Relaxed surfaces of Si9P3Cs (Pmmn)

Miller indices refer to the conventional cell with roughly a = 3.7 Å, b = 7.7 Å, c = 20.4 Å. A slab's termination, or an adsorbate's site, needn't be the most stable one. Unless it was free, the lattice is the bulk crystal's, which may come from another functional.

A (001) slab (2 Cs, 6 P and 18 Si atoms), relaxed in r2SCAN+rVV10:
26
Lattice="3.6917 0 0 0 7.6899 0 0 0 33.9122" pbc="T T F"
Cs 1.846 0 8.335
P 1.846 3.845 8.292
Si 0 3.845 9.587
P 0 1.907 10.79
P 0 5.782 10.79
Si 1.846 1.947 12.155
Si 1.846 5.743 12.155
Si 1.846 0 13.479
Si 1.846 3.845 13.52
Si 0 0 14.893
Si 0 3.845 14.915
Si 0 1.92 16.253
Si 0 5.769 16.253
Si 1.846 1.925 17.659
Si 1.846 5.765 17.659
Si 1.846 0 18.997
Si 1.846 3.845 19.019
Si 0 0 20.392
Si 0 3.845 20.434
Si 0 1.898 21.758
Si 0 5.792 21.758
P 1.846 1.937 23.122
P 1.846 5.752 23.122
Si 1.846 0 24.326
P 0 0 25.62
Cs 0 3.845 25.577

A (111) slab (8 Cs, 24 P and 72 Si atoms), relaxed in r2SCAN+rVV10:
104
Lattice="8.5301 0 0 1.5977 20.7116 0 0 0 29.4393" pbc="T T F"
Cs 6.145 12.02 7.892
P 6.298 4.947 8.522
Si 9.296 19.352 8.6
Si 3.808 15.85 8.773
Si 6.2 16.33 8.763
Si 4.473 20.291 8.918
Si 0.748 0.325 9.024
Si 4.803 3.176 9.193
Si 9.527 13.147 9.298
P 3.202 13.699 9.29
Si 2.103 17.423 9.317
P 5.532 6.75 9.499
Si 4.577 0.886 9.907
P 0.954 11.07 9.913
Si 7.737 14.699 9.868
P 3.174 4.488 10.102
Si 6.874 3.581 10.268
Si 0.25 2.191 10.355
Si 3.783 18.639 10.429
Si 7.98 20.071 10.482
Cs 0.575 7.005 10.604
Si 9.513 15.964 10.799
Si 5.488 17.107 10.919
P 6.895 13.061 11.229
Si 4.629 5.752 11.304
Cs 4.615 10.032 11.441
Si 2.634 14.403 11.441
Si 2.104 3.12 11.526
Si 8.011 0.469 11.775
Si 8.609 11.739 11.893
Si 3.859 1.695 12.01
Si 7.103 18.446 11.997
P 6.433 4.681 12.137
Si 2.833 19.686 12.304
Si 4.518 15.546 12.399
Si 8.78 17.001 12.713
P 1.94 12.684 12.826
P 3.693 6.916 12.951
Si 6.201 14.081 13.105
Si 5.487 2.954 13.205
P 7.913 10.091 13.199
P 1.262 4.266 13.331
Si 2.97 0.102 13.415
Si 7.251 1.508 13.744
Si 2.022 18.076 13.762
Si 6.283 19.386 13.995
Si 7.953 15.292 14.095
Si 3.732 16.604 14.327
Si 2.995 5.322 14.377
P 5.385 12.403 14.377
Cs 7.451 6.835 14.563
Si 1.117 13.775 14.666
Si 0.494 2.659 14.773
Cs 2.69 9.598 14.877
P 4.756 4.031 15.063
Si 7.146 11.111 15.062
Si 8.008 20.541 15.113
Si 2.188 1.141 15.344
Si 5.456 17.759 15.445
Si 2.891 14.926 15.695
Si 9.717 19.069 15.678
Si 7.172 16.331 16.024
P 8.88 12.168 16.109
P 2.229 6.343 16.24
Si 4.654 13.479 16.234
Si 3.941 2.352 16.334
P 6.449 9.518 16.488
P 8.201 3.749 16.614
Si 2.959 20.144 16.726
Si 5.623 0.887 17.04
Si 8.906 17.459 17.135
P 3.708 11.753 17.302
Si 6.283 14.738 17.43
Si 4.636 18.699 17.442
Si 1.533 4.694 17.547
Si 2.13 15.965 17.665
Si 8.037 13.314 17.913
Si 7.507 2.031 17.999
Cs 5.527 6.402 17.999
Si 5.513 10.681 18.135
P 3.247 3.372 18.211
Si 6.251 20.038 18.52
Si 0.629 0.469 18.64
Cs 1.037 9.429 18.836
Si 3.759 17.074 18.957
Si 7.956 18.506 19.01
Si 1.362 14.243 19.084
Si 3.268 12.852 19.172
P 6.968 11.946 19.337
P 0.658 5.363 19.526
Si 5.565 15.547 19.532
Si 2.405 1.734 19.572
P 4.61 9.683 19.94
P 6.939 2.734 20.149
Si 0.614 3.287 20.141
Si 9.636 19.722 20.122
Si 5.338 13.257 20.246
Si 9.393 16.108 20.415
Si 7.267 16.854 20.521
Si 3.941 0.104 20.676
Si 6.334 0.584 20.666
Si 2.443 17.793 20.84
P 3.843 11.487 20.917
Cs 3.996 4.414 21.548

A (131) slab (10 Cs, 30 P and 90 Si atoms), relaxed in r2SCAN+rVV10 with the first 48 atoms held:
130
Lattice="13.483 0 0 3.0324 20.5506 0 0 0 26.7486" pbc="T T F"
P 11.127 11.121 11.445
Si 2.87 1.274 11.489
Si 9.611 2.701 11.636
Si 8.514 19.043 11.73
Si 15.255 20.441 11.874
Si 2.87 6.525 12.03
Si 11.127 16.272 11.975
Si 4.386 17.638 12.116
Cs 9.611 7.965 12.178
P 13.761 13.499 12.249
Si 5.469 3.966 12.275
P 12.203 5.326 12.405
Si 7.012 14.859 12.379
Si 8.095 1.187 12.538
Cs 2.87 10.86 12.476
Si 9.611 12.299 12.624
Si 1.353 2.552 12.679
Si 13.741 18.935 12.78
Si 6.999 20.332 12.924
Si 2.87 16.124 13.018
P 1.353 7.704 13.209
P 5.461 13.398 13.236
Si 9.611 17.551 13.165
Si 10.721 3.854 13.362
Si 12.21 14.755 13.387
P 3.987 5.212 13.512
P 8.095 10.905 13.539
Si 13.32 1.058 13.583
Si 6.579 2.485 13.73
Si 5.481 18.827 13.825
Si 12.223 20.225 13.969
Si 13.32 6.31 14.124
Si 8.095 16.057 14.07
Si 14.836 17.422 14.21
Cs 6.579 7.749 14.272
P 10.729 13.283 14.344
Si 2.436 3.75 14.37
P 9.17 5.11 14.499
Si 3.98 14.643 14.473
Si 5.063 0.971 14.633
Cs 13.32 10.644 14.571
Si 6.579 12.084 14.719
Si 11.804 2.337 14.773
Si 10.709 18.719 14.874
Si 3.967 20.117 15.018
Si 13.32 15.908 15.113
P 11.804 7.488 15.304
Si 6.579 17.335 15.26
Cs 10.563 10.984 7.779
Si 13.208 15.24 8.077
P 4.855 4.881 8.287
Si 1.365 2.203 8.446
Si 6.893 19.846 8.459
Si 9.571 17.156 8.836
P 8.951 5.816 8.939
P 7.46 7.286 8.871
Si 14.667 13.609 8.866
Si 2.639 17.656 8.941
Si 6.206 3.118 9.002
P 11.503 13.975 9.071
Si 13.403 19.645 9.122
Si 5.449 0.941 9.278
Si 2.963 3.914 9.317
P 14.092 11.57 9.367
Si 11.18 18.952 9.521
Si 1.998 0.189 9.615
Si 12.994 2.475 9.731
Si 4.036 15.986 9.683
Si 14.244 16.511 9.801
Si 5.64 6.361 9.94
P 3.196 13.871 9.93
Si 7.6 18.021 9.853
Cs 13.185 8.248 10.047
Si 8.122 4.087 10.231
Si 10.052 15.257 10.22
Si 11.011 1.24 10.322
P 1.696 5.48 10.342
Cs 6.186 11.05 10.3
Si 12.5 12.62 10.567
Si 3.403 19.214 10.584
Si 4.401 2.721 10.663
Si 6.035 16.458 10.837
Si 10.021 20.539 10.8
P 4.3 7.852 10.929
Si 12.708 17.789 11.017
P 8.531 13.696 11.099
Si 13.69 4.052 11.293
Si 15.177 15.014 11.323
P 6.923 5.443 11.563
P 2.525 13.166 15.186
Si 7.755 3.595 15.425
Si 9.241 14.557 15.456
P 0.917 4.913 15.649
Si 10.224 0.82 15.732
P 5.148 10.757 15.82
Si 3.413 2.151 15.912
Si 15.942 18.62 15.949
Si 5.047 15.888 16.086
Si 10.431 5.989 16.181
Si 9.078 19.946 16.165
Cs 3.262 7.559 16.449
P 7.753 13.129 16.406
Si 11.92 17.37 16.426
Si 12.88 3.352 16.528
Si 14.809 14.522 16.518
Cs 9.746 10.361 16.701
P 6.252 4.738 16.819
Si 3.808 12.248 16.808
Si 1.849 0.589 16.896
Si 8.688 2.098 16.948
Si 9.938 16.134 17.018
Si 5.412 2.623 17.066
Si 7.451 18.42 17.133
Si 14.784 20.208 17.228
P 8.839 7.039 17.382
Si 6.486 14.695 17.432
Si 3.999 17.669 17.471
Si 12.561 19.514 17.627
P 11.429 4.634 17.677
Si 3.242 15.491 17.746
Si 6.81 0.954 17.808
P 13.981 12.793 17.809
Si 13.361 1.453 17.912
Si 8.264 5 17.883
P 1.989 11.323 17.878
Si 8.083 16.406 18.303
Si 5.588 19.314 18.29
P 4.593 13.728 18.462
Si 9.724 3.369 18.672
Cs 12.368 7.625 18.97

A (011) slab (4 Cs, 12 P and 36 Si atoms), relaxed in r2SCAN+rVV10 with the first 21 atoms held:
52
Lattice="3.6917 0 0 0 21.841 0 0 0 30.4446" pbc="T T F"
Si 1.846 9.982 12.625
Si 1.846 20.406 12.812
Si 0 8.678 13.116
P 0 19.195 13.267
P 0 13.228 13.498
Si 0 1.593 13.701
Si 1.846 11.928 13.921
P 1.846 0.336 14.239
Cs 1.846 16.327 14.346
Si 1.846 4.84 14.559
Si 0 3.517 15.057
Si 0 8.104 15.387
Si 1.846 6.788 15.879
Si 1.846 11.374 16.209
Si 0 10.051 16.707
Cs 0 20.405 16.92
P 0 14.556 17.027
Si 0 2.963 17.345
Si 1.846 13.298 17.565
P 1.846 1.663 17.769
P 1.846 17.537 17.999
Si 1.846 4.019 8.609
Si 0 5.348 8.92
Si 1.846 8.834 9.098
Si 0 7.565 9.536
P 0 11.999 9.81
Cs 0 17.716 9.914
Si 0 0.264 10.162
Si 1.846 10.769 10.388
P 1.846 20.839 10.517
Si 1.846 3.485 10.91
P 1.846 14.974 10.939
Si 0 13.728 11.27
Si 0 2.197 11.44
Si 0 6.712 11.796
Si 1.846 5.391 12.279
Si 1.846 6.218 18.169
Si 0 16.335 18.454
Si 0 4.905 18.69
Si 0 9.401 18.959
Si 1.846 8.129 19.531
Si 0 11.474 19.925
Si 1.846 12.774 19.919
Si 1.846 1.12 19.986
P 0 21.719 20.323
P 0 15.894 20.69
Si 0 4.034 20.932
Si 1.846 14.679 21.289
Cs 1.846 18.955 21.359
P 1.846 2.81 21.499
Si 0 6.239 21.534
Si 1.846 7.561 21.814

A (011) slab (4 Cs, 12 P and 36 Si atoms), relaxed in r2SCAN+rVV10 with the first 21 atoms held:
52
Lattice="3.6917 0 0 0 21.841 0 0 0 30.4446" pbc="T T F"
Si 1.846 9.982 12.625
Si 1.846 20.406 12.812
Si 0 8.678 13.116
P 0 19.195 13.267
P 0 13.228 13.498
Si 0 1.593 13.701
Si 1.846 11.928 13.921
P 1.846 0.336 14.239
Cs 1.846 16.327 14.346
Si 1.846 4.84 14.559
Si 0 3.517 15.057
Si 0 8.104 15.387
Si 1.846 6.788 15.879
Si 1.846 11.374 16.209
Si 0 10.051 16.707
Cs 0 20.405 16.92
P 0 14.556 17.027
Si 0 2.963 17.345
Si 1.846 13.298 17.565
P 1.846 1.663 17.769
P 1.846 17.537 17.999
Si 1.846 4.03 8.609
Si 0 5.361 8.921
Si 1.846 8.846 9.059
Si 0 7.58 9.527
P 0 11.995 9.811
Cs 0 17.703 9.916
Si 0 0.274 10.178
Si 1.846 10.76 10.384
P 1.846 20.844 10.515
Si 1.846 3.499 10.907
P 1.846 14.975 10.942
Si 0 13.724 11.268
Si 0 2.214 11.443
Si 0 6.72 11.787
Si 1.846 5.401 12.281
Si 1.846 6.221 18.169
Si 0 16.336 18.439
Si 0 4.906 18.687
Si 0 9.428 18.968
Si 1.846 8.143 19.513
Si 1.846 12.719 19.899
Si 1.846 1.118 19.986
Si 0 11.423 20.1
P 0 21.716 20.323
P 0 15.887 20.688
Si 0 4.032 20.929
Si 1.846 14.659 21.205
Cs 1.846 18.959 21.353
P 1.846 2.808 21.5
Si 0 6.237 21.533
Si 1.846 7.561 21.795

A (011) slab (4 Cs, 12 P and 36 Si atoms), relaxed in r2SCAN+rVV10:
52
Lattice="3.6917 0 0 0 21.841 0 0 0 30.2833" pbc="T T F"
Si 1.846 2.533 8.32
Si 1.846 5.57 8.671
Si 0 4.082 9.002
P 0 8.914 9.215
Cs 0 14.912 9.521
Si 0 19.474 9.596
Si 1.846 7.695 9.87
P 1.846 18.222 10.003
Si 1.846 1.055 10.241
P 1.846 11.993 10.2
Si 0 10.76 10.602
Si 0 21.553 10.691
Si 0 4.029 11.392
Si 1.846 2.725 11.889
Si 1.846 7.273 12.169
Si 1.846 17.724 12.285
Si 0 5.981 12.639
P 0 16.512 12.779
P 0 10.515 12.881
Si 0 20.867 12.987
Si 1.846 9.258 13.408
P 1.846 19.617 13.547
Cs 1.846 13.488 13.953
Si 1.846 2.117 14.135
Si 0 0.788 14.581
Si 0 5.388 14.89
Si 1.846 4.088 15.394
Si 1.846 8.688 15.702
Si 0 7.359 16.148
Cs 0 17.83 16.33
P 0 11.701 16.736
Si 0 0.218 16.876
Si 1.846 10.451 17.296
P 1.846 20.802 17.402
P 1.846 14.805 17.504
Si 1.846 3.495 17.644
Si 0 13.593 17.999
Si 0 2.203 18.114
Si 0 6.751 18.394
Si 1.846 5.447 18.891
Si 1.846 9.764 19.593
Si 1.846 20.557 19.681
Si 0 8.421 20.043
P 0 19.325 20.083
P 0 13.095 20.28
Si 0 1.781 20.413
Si 1.846 11.843 20.687
Cs 1.846 16.405 20.762
P 1.846 0.562 21.068
Si 1.846 5.395 21.282
Si 0 3.906 21.612
Si 0 6.943 21.963

A (122) slab (8 Cs, 24 P and 72 Si atoms), relaxed in r2SCAN+rVV10 with the first 42 atoms held:
104
Lattice="10.6606 0 0 5.1136 21.1249 0 0 0 26.5127" pbc="T T F"
Si 8.23 13.792 11.419
Si 13.525 13.801 11.386
P 5.682 3.944 11.614
P 10.959 3.957 11.565
Cs 4.269 9.621 11.691
P 9.599 9.77 11.729
Si 6.825 20.749 11.838
Si 12.156 20.769 11.843
Si 5.547 16.445 12.093
Si 10.877 16.466 12.098
P 2.99 6.32 12.207
Cs 8.32 6.469 12.245
P 6.907 12.145 12.322
P 12.291 12.132 12.371
Si 4.36 2.297 12.517
Si 9.725 2.289 12.549
Si 8.213 19.119 12.79
Si 13.541 19.119 12.788
Si 4.269 14.742 13.025
Si 9.599 14.781 13.035
Si 1.712 4.733 13.169
Si 8.32 10.686 13.344
Si 0.433 0.637 13.478
Si 5.764 0.676 13.488
Si 6.933 17.424 13.722
Si 12.265 17.424 13.725
Si 5.673 13.121 13.996
Si 10.968 13.129 13.963
P 8.402 3.286 14.141
P 3.125 3.273 14.191
Cs 12.372 8.949 14.267
P 7.042 9.098 14.306
Si 9.599 20.098 14.42
Si 14.929 20.077 14.415
Si 8.32 15.794 14.675
Si 13.651 15.774 14.67
P 11.094 5.649 14.783
Cs 5.764 5.797 14.822
P 4.35 11.474 14.899
P 9.734 11.461 14.948
Si 1.803 1.626 15.094
Si 7.168 1.618 15.126
Si 7.282 19.324 8.391
Si 12.846 19.107 8.626
Si 10.945 14.393 8.745
Si 4.817 15.313 8.734
P 7.063 4.905 8.793
Cs 6.954 10.774 8.812
Si 9.874 1.958 8.854
P 2.97 3.884 8.902
Si 12.6 12.748 8.92
Si 4.43 2.062 9
Si 14.456 20.831 9.173
Si 9.046 20.903 9.151
P 12.221 10.638 9.268
P 5.587 6.315 9.357
Cs 11.356 7.076 9.361
P 4.072 13.25 9.485
Si 13.76 16.993 9.509
P 9.48 12.898 9.773
Si 7.871 17.529 9.751
Si 6.556 2.92 9.861
Si 1.333 2.625 10.011
Si 5.642 19.693 10.112
Si 10.996 19.756 10.051
Si 6.733 15.512 10.291
Si 12.193 15.498 10.451
Si 4.083 5.133 10.61
Si 8.312 1.463 10.75
Si 10.785 11.396 10.822
Si 3.007 1.263 10.918
Si 9.62 18.145 11.121
Si 14.928 18.111 11.182
Si 10.878 18.433 15.331
Si 5.526 18.398 15.392
Si 7.026 14.155 15.595
Si 9.908 4.022 15.69
Si 12.381 13.956 15.763
Si 5.949 10.285 15.903
Si 13.614 21.045 16.062
Si 8.413 21.031 16.221
Si 9.504 16.85 16.4
Si 8.699 12.794 16.502
Si 4.15 16.787 16.461
P 11.213 2.52 16.74
Si 3.477 12.498 16.652
Si 7.275 19.014 16.762
P 5.961 2.168 17.027
Si 12.046 19.551 17.004
P 8.472 4.78 17.244
Cs 9.337 8.342 17.151
P 4.445 9.104 17.155
Si 11.351 15.713 17.34
Si 6.1 15.64 17.362
Si 5.603 13.356 17.513
Si 8.093 2.67 17.592
P 7.063 11.535 17.611
Cs 3.079 4.644 17.7
P 2.969 10.513 17.719
Si 10.819 13.461 17.659
Si 5.216 0.105 17.779
Si 9.748 1.025 17.768
Si 12.96 17.436 17.887
Si 7.864 17.22 18.122

A (120) slab (8 Cs, 24 P and 72 Si atoms), relaxed in r2SCAN+rVV10:
104
Lattice="10.6606 0 0 0 20.4425 0 0 0 25.7513" pbc="T T F"
Cs 0.77 8.097 7.783
Si 5.084 4.044 7.978
Si 0.75 17.919 7.98
Si 6.063 18.004 8.091
Si 0.757 3.054 8.197
P 7.28 6.592 8.281
Si 9.052 0.079 8.4
P 3.37 5.637 8.379
P 5.797 8.014 8.462
Si 0.547 12.67 8.584
Si 2.283 1.395 8.652
Si 2.264 16.353 8.828
Si 7.606 16.462 8.829
Cs 4.65 11.648 9.205
Si 1.596 19.695 9.309
Si 9.631 2.086 9.389
Si 4.321 2.248 9.402
Si 9.738 17.115 9.418
Si 7.084 19.744 9.419
P 9.406 11.948 9.529
P 6.853 14.482 9.535
Si 4.397 17.068 9.5
Si 1.816 4.576 9.677
Si 6.629 4.896 9.657
P 1.535 14.414 9.704
Si 4.282 7.07 9.9
Si 5.666 0.745 10.631
Si 8.298 3.531 10.695
Si 0.277 0.59 10.795
P 0.391 6.044 10.759
P 2.947 8.599 10.805
Si 3.047 18.538 10.78
Si 8.228 13.27 10.933
Si 0.137 15.71 10.936
Si 8.427 18.447 10.883
Cs 8.588 8.796 11.005
Si 5.584 15.687 10.977
Si 3.098 3.302 11.1
P 5.724 6.103 11.321
Si 7.022 2.071 12.038
Si 9.766 4.724 12.119
Si 1.648 17.128 12.097
Si 4.433 19.86 12.138
Si 1.667 1.886 12.237
Si 1.731 7.275 12.158
Cs 1.811 11.634 12.163
P 6.949 11.904 12.172
P 4.338 14.247 12.158
Si 7.057 17.08 12.222
P 9.642 14.328 12.33
Si 9.769 19.702 12.322
Si 4.386 4.697 12.446
Si 3.09 15.745 13.305
Si 8.367 0.74 13.429
P 8.495 6.114 13.421
Si 0.419 3.363 13.529
Si 5.808 18.557 13.514
Si 3.042 0.582 13.613
P 3.138 6.195 13.593
P 0.527 8.539 13.579
Cs 5.665 8.809 13.588
Si 5.744 13.167 13.593
Si 8.37 15.718 13.632
Si 5.827 3.314 13.654
Si 0.453 18.372 13.714
P 1.752 14.339 14.43
Cs 9.548 11.647 14.747
Si 4.378 17.14 14.651
Si 7.338 4.732 14.815
Si 1.892 4.755 14.774
Si 9.908 7.172 14.819
Si 9.709 1.996 14.868
P 4.528 11.844 14.947
Si 4.429 1.905 14.971
P 7.084 14.399 14.992
Si 7.199 19.853 14.956
Si 9.838 16.911 15.056
Si 1.809 19.697 15.12
Si 3.194 13.373 15.852
P 5.941 6.029 16.047
Si 0.846 15.547 16.094
Si 5.66 15.867 16.075
P 0.622 5.96 16.217
P 8.73 8.494 16.222
Si 0.391 0.699 16.332
Si 8.398 3.328 16.333
Si 3.078 3.375 16.251
Si 3.154 18.195 16.35
Si 5.879 0.747 16.442
Si 8.505 18.357 16.362
Cs 2.826 8.795 16.546
Si 10.531 3.981 16.923
Si 5.211 4.089 16.923
Si 5.193 19.048 17.099
Si 6.928 7.772 17.167
P 1.678 12.429 17.29
P 4.105 14.805 17.373
Si 9.084 20.364 17.352
P 0.195 13.85 17.47
Si 6.719 17.389 17.555
Si 1.412 2.438 17.661
Si 6.726 2.523 17.771
Si 2.392 16.399 17.774
Cs 6.705 12.345 17.969
